Relaxed structures: amorphous Ta61Ge39 oxide

A learned potential made each cell by melting and quenching, and DFT then relaxed it at 0 K.

A cell of the glass, with its volume free (Ge11O67Ta18), relaxed in r2SCAN+rVV10:
96
Lattice="11.3175 0 0 0 11.3175 0 0 0 11.3175" pbc="T T T"
O 8.149 1.371 0.016
Ta 6.651 2.599 0.034
O 2.124 2.69 -0.001
O 0.931 6.6 0.076
O 2.922 5.245 0.202
O 6.809 10.203 0.218
Ge 8.363 10.957 0.193
O 8.182 4.058 0.303
Ta 1.241 4.404 0.261
Ta 4.956 10.81 0.409
Ta 1.488 1.022 0.613
O 3.081 0.161 0.818
O 10.476 4.977 0.815
Ge 4.527 5.113 0.817
O 5.415 6.62 0.782
O 8.398 6.66 0.848
O 10.955 8.841 0.788
Ge 9.705 3.333 0.897
O 4.273 9.168 1.14
Ta 10.475 7.066 1.188
O 9.378 10.837 1.612
Ge 5.058 7.884 1.949
O 6.534 2.703 2.039
O 1.053 3.946 2.083
O 0.514 0.805 2.196
O 9.586 2.303 2.246
O 5.613 0.117 2.257
O 4.397 4.63 2.484
Ge 7.846 7.106 2.522
O 0.418 6.545 2.561
O 6.642 8.363 2.559
O 9.486 7.59 2.832
Ta 10.064 0.551 3.089
O 4.074 7.222 3.218
Ta 6.457 1.35 3.325
O 7.29 5.795 3.523
O 8.119 0.599 3.668
Ta 0.535 5.035 3.668
O 10.373 4.05 4.118
Ta 3.894 5.54 4.115
O 2.312 4.568 4.241
O 10.609 10.286 4.209
O 10.422 1.572 4.718
O 5.235 1.461 4.762
O 7.681 3.308 4.784
O 5.185 4.662 5.134
Ta 7.053 5.08 5.307
O 0.419 6.141 5.253
Ta 9.458 2.953 5.538
O 3.248 6.719 5.608
O 8.996 5.204 5.914
O 9.493 7.984 5.92
Ta 10.683 9.415 5.87
O 6.718 6.928 6
O 0.927 8.554 6.311
Ge 4.701 1.463 6.424
O 3.027 1.994 6.508
O 8.467 1.599 6.557
Ta 1.71 6.542 6.616
Ge 9.529 6.521 6.926
O 1.959 4.672 7.005
O 4.948 11.149 7.037
O 10.49 3.351 7.093
O 9.95 10.557 7.188
O 5.615 2.668 7.25
O 6.868 4.8 7.292
Ge 2.502 3.174 7.721
O 11.068 6.398 7.744
Ge 8.827 0.48 7.831
Ta 6.405 6.869 7.871
O 6.027 8.702 8.148
O 4.837 5.889 8.174
O 8.424 6.828 8.266
Ge 5.781 10.424 8.401
O 2.131 6.98 8.474
O 1.194 2.367 8.563
Ta 5.586 4.026 8.595
O 7.373 11.174 8.585
O 3.762 3.491 8.883
O 9.781 1.432 8.962
Ta 10.777 3.037 8.95
O 9.383 4.384 9.311
O 0.373 8.74 9.425
O 6.907 2.976 9.487
Ta 0.587 6.825 9.531
O 0.614 4.723 9.691
O 6.774 5.863 9.703
O 4.773 10.492 9.826
O 9.32 10.203 10.229
Ta 8.509 5.663 10.335
O 9.987 6.927 10.386
Ge 10.969 9.772 10.609
O 0.612 11.234 10.7
O 5.362 4.088 11.025
O 10.934 2.707 11.082
O 5.322 1.337 11.233

A cell of the glass, with its volume free (Ge11O67Ta18), relaxed in r2SCAN+rVV10:
96
Lattice="11.1084 0 0 0 11.1084 0 0 0 11.1084" pbc="T T T"
O 7.561 1.294 0.03
O 7.258 4.465 0.331
O 6.909 7.524 0.488
Ta 1.752 9.008 0.577
O 2.228 5.394 0.904
Ta 6.861 10.918 1.116
O 4.107 1.66 1.213
Ta 8.948 4.326 1.174
O 0.076 9.951 1.27
O 2.647 10.548 1.252
O 10.61 3.305 1.534
O 8.364 10.089 1.736
Ge 5.865 7.867 1.849
O 5.583 9.622 1.778
O 9.28 5.938 2.04
O 4.414 6.917 2.027
O 1.956 8.016 2.104
Ta 2.723 6.211 2.546
Ta 3.094 0.767 2.583
O 6.512 1.021 2.597
O 1.356 1.423 2.641
O 8.285 3.293 2.643
Ta 10.053 10.15 2.665
Ge 10.898 2.23 2.844
O 9.743 0.925 2.915
O 0.774 5.92 3.066
O 3.182 4.506 3.285
O 6.745 7.492 3.333
O 9.69 8.382 3.276
Ge 6.98 2.483 3.422
O 5.79 3.718 3.639
Ta 10.279 6.601 3.564
O 3.623 10.512 3.897
O 3.724 1.911 4.013
Ge 4.182 3.549 4.308
O 10.967 2.97 4.431
O 11.079 10.284 4.395
O 2.936 6.801 4.47
O 9.677 5.374 4.834
Ge 6.315 7.366 5.012
O 7.545 2.072 5.051
O 0.263 7.562 5.138
O 5.805 5.775 5.516
O 8.018 10.101 5.5
O 5.176 8.591 5.556
O 2.294 9.049 5.713
Ta 4.105 10.194 5.675
O 7.911 7.372 5.789
O 5.64 0.155 5.868
Ta 10.742 4.134 5.882
Ta 0.42 9.382 5.93
O 4.007 3.87 6.042
Ta 2.019 6.924 6.049
O 1.131 5.239 6.15
Ta 7.492 0.668 6.277
Ge 8.314 8.81 6.668
O 3.134 0.301 6.837
O 9.381 0.818 6.772
Ge 4.821 5.206 6.841
O 0.361 2.777 7.097
O 3.674 6.599 7.108
O 10.009 8.855 7.14
O 9.341 4.243 7.173
O 0.676 10.797 7.249
O 1.213 7.896 7.624
Ta 10.799 1.314 7.98
O 7.287 9.084 8.016
O 7.035 1.04 8.09
O 3.546 9.27 8.086
O 5.414 4.842 8.397
Ta 2.41 10.904 8.545
O 10.492 6.321 8.629
Ta 9.093 5.072 8.894
Ta 3.75 7.641 9.037
O 7.593 3.59 9.111
O 1.21 1.169 9.151
O 7.82 6.365 9.173
Ta 11.019 8.069 9.189
O 9.513 1.703 9.301
O 2.675 6.029 9.348
O 5.536 7.574 9.251
Ge 7.734 1.829 9.486
O 1.232 9.648 9.623
O 3.707 0.492 9.743
Ta 7.328 8.286 9.839
O 9.271 8.565 9.792
O 5.538 2.55 10.031
Ge 6.082 4.277 10.029
O 2.769 3.213 10.237
O 9.787 4.471 10.516
O 6.782 9.972 10.512
Ge 3.975 1.996 10.591
Ge 3.096 4.905 10.606
O 3.304 8.336 10.73
O 0.527 7.593 10.856
O 4.806 5.084 10.965
